Relaxed structures from a DFT study of these cases:
- an O vacancy with added H near the interface of nitrided SiO2 on the polar faces of 4H-SiC
- an O vacancy near the interface of nitrided SiO2 on the polar faces of 4H-SiC

They can include metastable forms and reference structures, such as a clean host or a free molecule. Learned potentials proposed many of the starting structures, and made any amorphous part.

A periodic cell (C83H4N13O62Si122, net moment 1 μB), relaxed in r2SCAN:
284
Lattice="11.0972 0 0 -0.4268 11.089 0 -0.4669 -0.38 26.8402" pbc="T T T"
C 7.982 0.701 0.544
C 2.02 2.064 0.711
C 3.287 7.295 0.7
C 0.208 7.951 0.696
C 10.123 2.946 0.797
C 6.335 6.522 0.764
N 5 1.384 0.916
C 1.211 5.06 0.861
N 8.37 8.791 0.887
N 5.399 9.564 0.859
N 2.446 10.251 0.934
N 10.54 10.972 0.897
N 7.087 3.611 0.966
N 4.189 4.289 0.966
N 9.251 5.828 0.995
Si 9.722 1.142 1.313
Si 5.024 7.86 1.294
Si 1.993 8.554 1.341
Si 10.042 9.292 1.302
Si 7.094 10.014 1.259
Si 1.572 0.325 1.367
Si 6.681 1.9 1.361
Si 3.755 2.59 1.366
Si 0.756 3.337 1.429
Si 8.771 4.133 1.44
Si 5.84 4.78 1.44
Si 2.94 5.519 1.428
Si 8.048 7.082 1.409
Si 4.141 10.762 1.369
Si -0.159 6.25 1.478
C 9.681 1.134 3.216
C 6.707 1.86 3.247
C 4.991 7.776 3.205
C 1.991 8.499 3.233
C 10.124 9.238 3.21
C 7.128 10.031 3.187
C 1.577 0.382 3.25
C 3.71 2.593 3.258
C 0.743 3.335 3.294
C 8.829 4.09 3.303
C 5.854 4.831 3.302
C 2.879 5.567 3.293
C -0.122 6.29 3.323
C 7.976 7.057 3.279
C 4.142 10.735 3.252
Si 8.84 10.485 3.848
Si 6.276 0.143 3.873
Si 3.287 0.87 3.889
Si 0.299 1.601 3.885
Si 8.405 2.355 3.883
Si 5.426 3.091 3.9
Si 2.454 3.83 3.913
Si 10.544 4.564 3.922
Si 7.557 5.329 3.921
Si 4.583 6.062 3.906
Si 1.589 6.789 3.904
Si 9.686 7.54 3.906
Si 6.703 8.299 3.862
Si 3.708 9.011 3.865
Si 0.72 9.742 3.874
C 6.281 0.135 5.782
C 3.295 0.872 5.788
C 0.306 1.606 5.78
C 8.418 2.348 5.784
C 5.436 3.092 5.791
C 2.452 3.833 5.798
C 10.554 4.567 5.804
C 7.562 5.322 5.805
C 4.584 6.062 5.795
C 1.592 6.789 5.799
C 9.693 7.535 5.795
C 6.7 8.281 5.772
C 3.716 9.002 5.776
C 0.732 9.735 5.775
C 8.842 10.479 5.757
Si 1.586 0.369 6.397
Si 9.695 1.108 6.393
Si 6.713 1.857 6.412
Si 3.732 2.598 6.41
Si 0.741 3.333 6.407
Si 8.838 4.081 6.404
Si 5.856 4.822 6.419
Si 2.88 5.562 6.414
Si -0.124 6.302 6.409
Si 7.983 7.048 6.417
Si 5 7.783 6.415
Si 2.012 8.512 6.419
Si 10.121 9.257 6.41
Si 7.134 9.997 6.404
Si 4.146 10.728 6.409
C 1.588 0.363 8.284
C 9.694 1.102 8.279
C 6.71 1.86 8.308
C 3.736 2.601 8.294
C 0.74 3.335 8.294
C 8.832 4.086 8.283
C 5.852 4.82 8.314
C 2.881 5.561 8.299
C -0.128 6.307 8.291
C 7.985 7.043 8.316
C 4.997 7.776 8.314
C 2.01 8.51 8.324
C 10.123 9.258 8.31
C 7.131 9.992 8.305
C 4.144 10.725 8.313
Si -0.113 -0.108 8.936
Si 7.99 0.626 8.934
Si 5.002 1.364 8.938
Si 2.038 2.077 8.89
Si 10.098 2.836 8.87
Si 7.135 3.59 8.934
Si 4.148 4.324 8.947
Si 1.167 5.092 8.893
Si 9.271 5.803 8.932
Si 6.276 6.545 8.944
Si 8.416 8.771 8.941
Si 5.425 9.494 8.947
Si 3.292 7.279 8.957
Si 0.296 8.021 8.951
Si 2.434 10.233 8.954
C 10.091 2.833 10.725
C -0.105 -0.1 10.85
C 7.992 0.63 10.837
C 4.997 1.363 10.839
C 2.047 2.065 10.757
C 7.141 3.595 10.835
C 1.168 5.102 10.76
C 9.275 5.799 10.84
C 6.279 6.543 10.847
C 8.418 8.777 10.843
C 4.15 4.325 10.862
C 3.284 7.269 10.87
C 0.284 8.016 10.868
C 5.418 9.483 10.854
C 2.428 10.225 10.873
Si 0.736 3.33 11.161
Si 9.712 1.142 11.442
Si 6.705 1.869 11.444
Si 8.87 4.061 11.44
Si 7.995 7.045 11.443
Si 1.595 0.391 11.508
Si 3.707 2.594 11.466
Si 5.869 4.819 11.477
Si 2.848 5.538 11.49
Si -0.116 6.273 11.489
Si 4.99 7.752 11.495
Si 1.99 8.493 11.493
Si 10.123 9.277 11.482
Si 7.124 9.998 11.459
Si 4.144 10.724 11.468
C 0.742 3.32 12.889
C 9.73 1.166 13.347
C 6.689 1.88 13.32
C 8.004 7.053 13.317
C 3.693 2.605 13.382
C 8.906 4.048 13.367
C 5.907 4.827 13.399
C 2.832 5.498 13.435
C 4.975 7.72 13.426
C 1.974 8.484 13.392
C 10.117 9.305 13.406
C 7.118 10.006 13.355
C 4.142 10.707 13.368
C 1.597 0.409 13.513
C -0.122 6.247 13.453
Si 0.362 1.83 13.915
Si 8.412 2.355 13.929
Si 2.222 3.731 13.902
Si -0.369 4.375 13.906
Si 7.662 5.323 13.926
Si 3.694 8.98 13.941
Si 6.261 0.156 13.952
Si 3.338 0.883 14.014
Si 5.426 3.123 13.991
Si 9.684 7.574 13.963
Si 6.705 8.261 13.98
Si 8.811 10.55 13.958
Si 4.558 5.962 14.055
Si 1.575 6.727 14.069
Si 0.719 9.74 14.086
C 0.743 3.297 15.21
H 6.722 8.253 15.464
O 3.643 0.964 15.649
O 8.395 2.191 15.575
O 7.935 5.44 15.554
O 3.502 8.93 15.576
O 8.564 10.731 15.602
N 6.308 0.406 15.706
O 4.558 5.69 15.707
N 9.529 7.745 15.695
N 5.381 3.103 15.763
N 1.638 6.787 15.871
N 0.739 9.408 15.855
Si 7.932 0.754 16.197
Si 5.064 1.462 16.296
H 0.727 3.267 16.3
Si 2.144 8.431 16.298
Si 8.984 6.292 16.433
Si 5.014 4.497 16.726
O 10.354 5.407 16.713
Si -0.613 8.745 16.727
Si 0.612 6.222 17.136
O 6.114 5.173 17.731
O 7.936 0.873 17.781
O 3.913 3.941 17.835
O 8.251 6.734 17.781
O 0.026 7.627 17.78
O 2.567 8.418 17.846
O 4.907 1.515 17.922
O 9.766 9.646 17.866
Si 6.875 6.35 18.521
O 1.15 5.632 18.607
Si 4.01 2.599 18.748
O 5.983 7.696 18.681
O 0.306 0.637 18.801
O 2.517 2.021 18.996
Si 10.02 10.474 19.221
Si 7.642 0.406 19.283
O 6.049 10.359 19.345
Si 2.504 8.886 19.368
O 2.111 10.448 19.411
Si 1.728 0.756 19.571
Si 5.569 8.849 19.744
O 9.027 -0.212 19.808
Si 0.603 6.509 19.873
O 7.412 5.823 19.952
O 3.974 8.774 19.999
O 7.434 1.765 20.135
O 1.458 7.854 20.136
O 4.638 2.838 20.214
O 10.126 6.272 20.162
O -0.356 9.812 20.556
Si 8.767 5.548 20.778
O 8.95 3.927 20.883
O 6.253 8.446 21.144
O 1.383 0.901 21.163
H 1.413 4.699 21.16
Si 7.939 2.725 21.348
O 1.204 5.63 21.345
Si 5.154 2.63 21.73
Si 0.205 10.69 21.83
O 6.567 3.41 21.899
O 5.467 1.092 22.137
O 8.562 6.179 22.233
O 7.583 10.446 22.161
O 8.677 1.849 22.492
Si 6.597 9.222 22.507
O 3.993 3.128 22.729
O 10.517 0.034 22.772
O 1.282 9.932 22.773
Si 8.965 0.336 23.015
Si 1.283 5.827 23.102
O 5.281 9.822 23.216
O 1.854 4.378 23.42
O 2.314 6.984 23.435
Si 5.287 0.259 23.521
Si 7.705 6.633 23.512
O 7.317 8.185 23.471
O 6.385 5.71 23.657
O -0.139 6.123 23.727
O 3.718 0.285 23.825
Si 3.193 3.659 24.019
Si 2.048 10.407 24.136
O 8.616 0.011 24.571
O 4.587 7.335 24.618
O 4.163 4.716 24.744
O 6.146 0.869 24.761
Si 5.283 5.88 24.822
O 8.614 6.548 24.82
Si 3.009 7.579 24.797
O 2.61 9.114 24.897
O 2.601 2.57 25.034
O 1.503 0.16 25.092
Si 10.089 6.049 25.136
O -0.072 2.162 25.188
O 8.261 2.366 25.336
O 9.969 4.461 25.428
Si 7.599 0.862 25.533
Si 1.4 1.666 25.691
Si 9.72 2.905 25.832
O 2.538 6.742 26.099
O -0.287 7.143 26.111
O 6.096 5.889 26.198
H 0.786 4.683 26.611

A periodic cell (C83H4N13O62Si122, charge -1), relaxed in r2SCAN:
284
Lattice="11.0972 0 0 -0.4268 11.089 0 -0.4669 -0.38 26.8402" pbc="T T T"
C 7.958 0.69 0.564
C 2.006 2.094 0.69
C 3.265 7.317 0.724
C 10.092 2.928 0.826
C 6.33 6.524 0.752
C 0.168 7.984 0.779
N 4.981 1.397 0.925
C 1.179 5.088 0.87
N 8.354 8.803 0.916
N 5.384 9.581 0.882
N 10.517 10.988 0.918
N 7.074 3.622 0.981
N 4.17 4.308 0.974
N 2.424 10.272 0.955
N 9.23 5.85 1.051
Si 9.697 1.139 1.332
Si 5.011 7.866 1.284
Si 10.018 9.315 1.349
Si 7.079 10.018 1.277
Si 1.554 0.353 1.352
Si 6.66 1.914 1.351
Si 3.733 2.612 1.357
Si 0.734 3.352 1.419
Si 8.754 4.15 1.444
Si 5.822 4.794 1.436
Si 2.918 5.538 1.43
Si 8.026 7.095 1.425
Si 1.969 8.575 1.361
Si 4.115 10.776 1.364
Si -0.183 6.277 1.513
C 1.555 0.404 3.249
C 9.656 1.146 3.233
C 6.687 1.873 3.245
C 4.976 7.789 3.205
C 10.096 9.267 3.248
C 7.104 10.044 3.205
C 3.689 2.611 3.257
C 0.722 3.353 3.292
C 8.808 4.105 3.311
C 5.834 4.846 3.305
C 2.859 5.583 3.3
C 7.956 7.077 3.298
C 1.97 8.521 3.252
C 4.12 10.753 3.253
C -0.142 6.302 3.353
Si 6.253 0.159 3.884
Si 3.264 0.89 3.891
Si 0.276 1.625 3.888
Si 8.382 2.37 3.897
Si 5.404 3.107 3.898
Si 2.43 3.848 3.913
Si 10.524 4.575 3.935
Si 7.534 5.346 3.929
Si 4.562 6.08 3.907
Si 1.571 6.807 3.922
Si 9.666 7.559 3.926
Si 6.676 8.315 3.875
Si 3.691 9.025 3.87
Si 0.7 9.765 3.886
Si 8.809 10.507 3.871
C 6.255 0.159 5.785
C 3.27 0.894 5.786
C 0.279 1.627 5.779
C 8.39 2.371 5.789
C 5.411 3.113 5.787
C 2.426 3.853 5.796
C 10.528 4.585 5.811
C 7.537 5.343 5.808
C 4.56 6.082 5.795
C 1.569 6.811 5.808
C 9.667 7.557 5.806
C 6.674 8.303 5.78
C 3.694 9.024 5.776
C 0.707 9.76 5.78
C 8.812 10.501 5.77
Si 1.562 0.393 6.4
Si 9.669 1.132 6.399
Si 6.686 1.88 6.418
Si 3.707 2.62 6.409
Si 0.716 3.354 6.411
Si 8.812 4.103 6.412
Si 5.832 4.843 6.422
Si 2.857 5.582 6.417
Si -0.147 6.322 6.415
Si 7.958 7.069 6.424
Si 4.975 7.804 6.42
Si 1.99 8.535 6.424
Si 10.097 9.28 6.417
Si 7.106 10.02 6.413
Si 4.122 10.75 6.412
C 1.567 0.39 8.277
C 9.672 1.129 8.275
C 6.689 1.885 8.306
C 3.715 2.625 8.286
C 0.719 3.359 8.289
C 8.809 4.11 8.281
C 5.83 4.842 8.309
C 2.861 5.583 8.292
C -0.151 6.33 8.287
C 7.962 7.066 8.312
C 4.975 7.799 8.308
C 1.989 8.535 8.318
C 10.101 9.284 8.305
C 7.107 10.017 8.302
C 4.123 10.75 8.307
Si -0.133 -0.08 8.934
Si 7.969 0.652 8.936
Si 4.98 1.39 8.938
Si 2.018 2.103 8.888
Si 10.076 2.861 8.87
Si 7.114 3.615 8.939
Si 4.127 4.348 8.947
Si 1.147 5.117 8.891
Si 9.25 5.826 8.934
Si 6.253 6.567 8.944
Si 0.274 8.044 8.948
Si 8.393 8.795 8.938
Si 5.402 9.516 8.947
Si 2.413 10.261 8.95
Si 3.271 7.301 8.954
C 2.03 2.095 10.746
C 10.071 2.861 10.717
C 1.15 5.131 10.747
C -0.123 -0.07 10.834
C 7.974 0.657 10.83
C 4.979 1.393 10.829
C 7.124 3.621 10.832
C 9.255 5.824 10.831
C 6.257 6.566 10.835
C 0.263 8.043 10.847
C 8.398 8.803 10.825
C 5.398 9.506 10.844
C 4.132 4.35 10.85
C 3.264 7.294 10.855
C 2.41 10.259 10.853
Si 0.717 3.361 11.156
Si 9.696 1.169 11.44
Si 6.687 1.896 11.446
Si 8.853 4.089 11.447
Si 7.972 7.071 11.432
Si 1.577 0.422 11.5
Si 3.689 2.624 11.465
Si 5.847 4.844 11.482
Si 2.832 5.563 11.488
Si -0.136 6.302 11.486
Si 4.969 7.771 11.495
Si 1.969 8.526 11.472
Si 10.103 9.306 11.466
Si 7.105 10.021 11.455
Si 4.127 10.754 11.457
C 0.718 3.359 12.878
C 9.714 1.197 13.335
C 6.675 1.906 13.311
C 7.98 7.082 13.287
C 1.954 8.526 13.338
C 7.1 10.03 13.338
C 4.131 10.743 13.339
C 3.675 2.635 13.37
C 8.89 4.076 13.366
C 5.885 4.851 13.391
C 2.813 5.529 13.415
C -0.14 6.284 13.425
C 4.952 7.743 13.415
C 10.098 9.341 13.362
C 1.582 0.446 13.481
Si 6.25 0.18 13.948
Si 0.35 1.868 13.901
Si 8.396 2.382 13.936
Si 2.199 3.765 13.892
Si -0.381 4.418 13.919
Si 7.64 5.357 13.918
Si 9.66 7.615 13.942
Si 3.668 9.016 13.907
Si 8.796 10.575 13.94
Si 3.325 0.91 14.008
Si 5.41 3.144 13.995
Si 6.684 8.285 13.971
Si 4.532 5.978 14.071
Si 1.561 6.782 14.051
Si 0.699 9.776 14.054
C 0.734 3.321 15.199
O 7.903 5.498 15.526
H 6.691 8.278 15.451
O 3.462 9.016 15.517
O 3.638 0.978 15.63
O 8.381 2.204 15.575
N 9.451 7.832 15.639
O 8.559 10.755 15.574
N 6.307 0.414 15.691
N 5.369 3.099 15.748
O 4.534 5.662 15.708
N 1.641 6.872 15.79
N 0.701 9.482 15.79
Si 7.929 0.76 16.206
Si 5.06 1.462 16.3
H 0.726 3.305 16.287
Si 2.111 8.498 16.268
Si 8.987 6.347 16.387
O 10.371 5.488 16.509
Si 5.006 4.476 16.75
Si 10.453 8.797 16.676
Si 0.62 6.274 17.093
O 6.159 5.114 17.697
O 0.039 7.7 17.651
O 7.952 0.854 17.785
O 8.286 6.723 17.756
O 2.613 8.552 17.765
O 9.715 9.667 17.828
O 4.942 1.495 17.916
O 3.933 3.884 17.856
O 1.231 5.583 18.366
Si 6.956 6.25 18.529
O 6.051 7.585 18.672
O 0.404 0.506 18.816
Si 4.034 2.551 18.791
O 2.598 1.87 19.056
Si 10.066 10.389 19.23
Si 7.687 0.336 19.289
O 6.131 10.256 19.29
Si 2.529 8.716 19.359
Si 1.797 0.615 19.645
O 2.143 10.29 19.568
Si 5.615 8.755 19.697
O 9.091 -0.225 19.82
O 7.531 5.654 19.902
O 10.264 5.832 19.875
O 4.041 8.677 19.926
O 1.624 7.559 19.964
Si 0.886 6.013 20.068
O 7.427 1.655 20.179
O 4.701 2.795 20.235
H 1.746 4.85 20.408
O -0.352 9.682 20.566
Si 8.949 5.371 20.677
O 9 3.749 20.902
O 6.287 8.37 21.109
O 1.378 0.773 21.222
Si 7.975 2.61 21.383
Si 5.203 2.545 21.747
O 0.582 6.305 21.743
Si 0.213 10.541 21.849
O 6.619 3.301 21.96
O 5.495 0.981 22.105
O 8.668 6.06 22.137
O 7.561 10.397 22.156
O 8.705 1.744 22.55
Si 6.609 9.14 22.468
O 10.516 -0.135 22.807
O 4.104 2.998 22.817
O 1.277 9.825 22.849
Si 8.98 0.225 23.026
O 2.041 4.491 23.134
Si 1.288 5.928 23.079
O 5.289 9.715 23.208
Si 7.81 6.563 23.391
O 7.397 8.116 23.385
Si 5.289 0.159 23.482
O 2.407 7.02 23.518
O 6.441 5.712 23.649
O 3.726 0.23 23.805
Si 3.207 3.734 23.919
O 0.177 5.879 24.225
Si 2.057 10.37 24.164
O 8.62 -0.084 24.599
O 4.203 4.738 24.723
O 8.706 6.547 24.717
O 6.13 0.75 24.761
Si 5.342 5.882 24.814
O 4.651 7.356 24.796
Si 3.05 7.592 24.852
O 2.517 2.705 24.985
O 2.649 9.138 25.017
O 1.536 0.202 25.095
O -0.117 2.174 25.209
Si 10.089 5.995 25.253
O 8.213 2.281 25.364
Si 7.577 0.774 25.51
Si 1.395 1.725 25.633
O 9.755 4.437 25.599
Si 9.651 2.863 25.848
O 6.158 5.825 26.215
O 2.511 6.761 26.152
O -0.426 7.178 26.245
H 0.758 4.728 26.618

A periodic cell (C83H4N13O62Si122, charge -1), relaxed in r2SCAN:
284
Lattice="11.0972 0 0 -0.4268 11.089 0 -0.4669 -0.38 26.8402" pbc="T T T"
C 7.979 0.715 0.536
C 2.016 2.068 0.714
C 3.269 7.293 0.696
C 0.19 7.958 0.68
C 10.121 2.954 0.789
C 6.329 6.517 0.756
N 4.997 1.386 0.924
C 1.209 5.067 0.865
N 8.366 8.796 0.886
N 5.397 9.576 0.865
N 2.442 10.259 0.944
N 10.535 10.98 0.898
N 7.086 3.616 0.975
N 4.186 4.292 0.977
N 9.241 5.83 1.005
Si 7.096 10.019 1.244
Si 9.72 1.148 1.297
Si 6.675 1.91 1.344
Si 5.017 7.859 1.265
Si 1.982 8.559 1.327
Si 10.037 9.298 1.293
Si 1.568 0.334 1.356
Si 3.748 2.596 1.357
Si 0.755 3.342 1.419
Si 8.77 4.143 1.425
Si 5.834 4.784 1.438
Si 2.936 5.523 1.427
Si 8.04 7.083 1.394
Si 4.131 10.766 1.357
Si -0.167 6.258 1.456
C 1.572 0.386 3.248
C 9.678 1.143 3.208
C 6.704 1.863 3.239
C 4.987 7.78 3.191
C 1.985 8.505 3.228
C 10.119 9.248 3.209
C 7.123 10.037 3.18
C 4.136 10.741 3.247
C 3.707 2.598 3.257
C 0.74 3.342 3.29
C 8.825 4.096 3.296
C 5.85 4.833 3.305
C 2.877 5.57 3.296
C -0.126 6.295 3.312
C 7.974 7.064 3.273
Si 8.832 10.496 3.839
Si 6.272 0.147 3.872
Si 3.282 0.876 3.887
Si 0.294 1.613 3.879
Si 8.402 2.361 3.884
Si 5.421 3.095 3.896
Si 2.448 3.835 3.909
Si 10.542 4.569 3.917
Si 7.552 5.336 3.917
Si 4.578 6.071 3.901
Si 1.585 6.794 3.903
Si 9.684 7.546 3.899
Si 6.693 8.305 3.851
Si 3.705 9.012 3.857
Si 0.716 9.746 3.87
C 8.834 10.488 5.749
C 6.274 0.145 5.776
C 3.288 0.88 5.783
C 0.298 1.615 5.773
C 8.41 2.358 5.779
C 5.43 3.099 5.786
C 2.446 3.841 5.794
C 10.547 4.576 5.798
C 7.556 5.331 5.799
C 4.579 6.07 5.79
C 1.585 6.797 5.795
C 9.686 7.544 5.788
C 6.693 8.289 5.764
C 3.709 9.01 5.768
C 0.725 9.743 5.769
Si 1.579 0.378 6.393
Si 9.688 1.117 6.388
Si 6.706 1.866 6.41
Si 3.726 2.607 6.407
Si 0.734 3.343 6.403
Si 8.832 4.091 6.402
Si 5.851 4.831 6.416
Si 2.875 5.57 6.41
Si -0.13 6.311 6.406
Si 7.977 7.057 6.412
Si 4.993 7.791 6.411
Si 2.006 8.52 6.415
Si 10.115 9.265 6.404
Si 7.127 10.006 6.399
Si 4.14 10.736 6.405
C 1.586 0.374 8.273
C 9.691 1.112 8.268
C 6.708 1.87 8.301
C 3.735 2.611 8.286
C 0.738 3.345 8.285
C 8.83 4.096 8.275
C 5.85 4.829 8.306
C 2.88 5.57 8.29
C -0.131 6.316 8.283
C 7.983 7.052 8.306
C 4.995 7.785 8.304
C 2.008 8.519 8.315
C 10.12 9.268 8.299
C 7.129 10.002 8.294
C 4.142 10.735 8.303
Si -0.114 -0.097 8.929
Si 7.989 0.636 8.93
Si 5 1.375 8.934
Si 2.037 2.088 8.884
Si 10.097 2.846 8.865
Si 7.134 3.6 8.933
Si 4.147 4.335 8.946
Si 1.167 5.103 8.89
Si 9.271 5.812 8.93
Si 6.275 6.554 8.941
Si 0.294 8.03 8.947
Si 8.414 8.78 8.935
Si 5.423 9.502 8.941
Si 2.432 10.244 8.948
Si 3.291 7.287 8.954
C 2.05 2.078 10.745
C 10.093 2.844 10.714
C -0.104 -0.088 10.833
C 7.994 0.641 10.826
C 4.998 1.375 10.828
C 7.145 3.605 10.827
C 1.174 5.116 10.752
C 9.278 5.808 10.832
C 6.281 6.552 10.837
C 8.419 8.787 10.827
C 5.419 9.492 10.841
C 4.154 4.337 10.855
C 3.286 7.279 10.861
C 0.284 8.026 10.854
C 2.428 10.239 10.857
Si 0.739 3.344 11.156
Si 9.715 1.152 11.438
Si 6.707 1.881 11.442
Si 8.873 4.07 11.441
Si 7.996 7.055 11.439
Si 1.595 0.404 11.499
Si 3.711 2.609 11.464
Si 5.873 4.83 11.483
Si 2.855 5.549 11.498
Si -0.113 6.285 11.492
Si 4.993 7.759 11.497
Si 1.99 8.505 11.484
Si 10.123 9.289 11.473
Si 7.125 10.007 11.454
Si 4.146 10.736 11.458
C 0.744 3.34 12.88
C 9.734 1.178 13.335
C 6.693 1.89 13.308
C 8.008 7.066 13.3
C 7.117 10.016 13.337
C 4.144 10.723 13.342
C 3.698 2.62 13.37
C 8.912 4.053 13.357
C 5.918 4.838 13.395
C 2.842 5.513 13.441
C -0.115 6.262 13.443
C 4.978 7.731 13.418
C 1.975 8.499 13.362
C 10.119 9.321 13.377
C 1.6 0.428 13.484
Si 6.261 0.167 13.946
Si 0.367 1.848 13.901
Si 8.414 2.362 13.936
Si 2.223 3.745 13.898
Si -0.364 4.393 13.91
Si 7.679 5.338 13.931
Si 3.691 8.996 13.924
Si 8.811 10.559 13.945
Si 3.342 0.897 14.005
Si 5.434 3.134 13.997
Si 9.687 7.593 13.962
Si 6.709 8.272 13.977
Si 4.575 5.969 14.08
Si 1.583 6.751 14.089
Si 0.723 9.757 14.066
C 0.743 3.305 15.201
O 7.995 5.454 15.534
H 6.723 8.267 15.456
O 3.489 8.98 15.54
O 3.644 0.977 15.627
O 8.393 2.182 15.574
O 8.559 10.737 15.578
N 6.301 0.408 15.686
O 4.623 5.689 15.719
N 9.517 7.794 15.664
N 5.395 3.102 15.75
N 0.734 9.462 15.808
N 1.662 6.832 15.854
Si 7.922 0.743 16.206
Si 5.063 1.469 16.299
H 0.727 3.28 16.29
Si 2.137 8.481 16.295
Si 9.005 6.339 16.449
O 10.395 5.478 16.695
Si -0.622 8.801 16.698
Si 5.088 4.497 16.763
Si 0.648 6.288 17.182
O 6.243 5.07 17.739
O 8.214 6.818 17.728
O 0.073 7.726 17.701
O 7.894 0.824 17.782
O 3.946 3.95 17.823
O 2.615 8.511 17.809
O 9.74 9.693 17.831
O 4.899 1.522 17.911
O 1.259 5.709 18.576
Si 7.014 6.213 18.638
Si 3.983 2.606 18.744
O 0.319 0.621 18.782
O 5.965 7.454 18.825
O 2.491 2.015 18.913
Si 10.021 10.477 19.218
Si 7.594 0.279 19.274
O 6.121 10.132 19.259
Si 2.506 8.892 19.363
O 2.15 10.471 19.42
Si 1.736 0.76 19.559
O 9.036 -0.183 19.807
Si 5.569 8.683 19.784
O 7.699 5.688 19.945
O 10.217 6.27 20.026
Si 0.727 6.415 20.003
O 3.974 8.738 19.99
O 1.447 7.896 20.063
O 7.182 1.534 20.178
O 4.551 2.808 20.228
O 8.776 3.649 20.585
O -0.361 9.83 20.557
Si 9.099 5.314 20.921
O 1.397 0.906 21.153
O 6.174 8.371 21.24
Si 7.81 2.597 21.257
O 1.324 5.724 21.354
Si 5.056 2.608 21.747
H 10.176 4.802 21.845
Si 0.204 10.709 21.82
O 6.49 3.322 21.902
O 5.299 1.055 22.17
O 8.424 6.227 22.161
O 7.624 10.306 22.175
O 8.535 1.758 22.465
Si 6.574 9.154 22.572
O 10.514 0.064 22.768
O 3.922 3.15 22.751
O 1.266 9.953 22.792
Si 8.942 0.289 22.977
Si 1.27 5.798 22.957
O 5.292 9.829 23.289
O 2.378 6.886 23.445
Si 7.671 6.586 23.483
Si 5.242 0.246 23.562
O 1.75 4.377 23.554
O 7.227 8.135 23.599
O 6.335 5.67 23.684
O -0.08 6.236 23.736
O 3.704 0.212 23.989
Si 3.118 3.685 24.03
Si 2.003 10.351 24.183
O 8.605 0.011 24.564
O 6.128 0.907 24.774
O 4.122 4.698 24.799
Si 5.253 5.852 24.844
O 8.596 6.472 24.803
O 4.562 7.325 24.784
Si 2.958 7.505 24.801
O 2.495 9.028 24.945
O 1.461 0.118 25.15
O 2.609 2.54 25.063
Si 10.111 6.073 25.059
O -0.079 2.146 25.207
O 8.263 2.389 25.341
O 10.027 4.484 25.45
Si 7.595 0.886 25.487
Si 1.398 1.65 25.674
Si 9.729 2.934 25.801
O 2.47 6.691 26.134
O -0.331 7.17 26.116
O 6.104 5.814 26.22
H 0.787 4.697 26.615
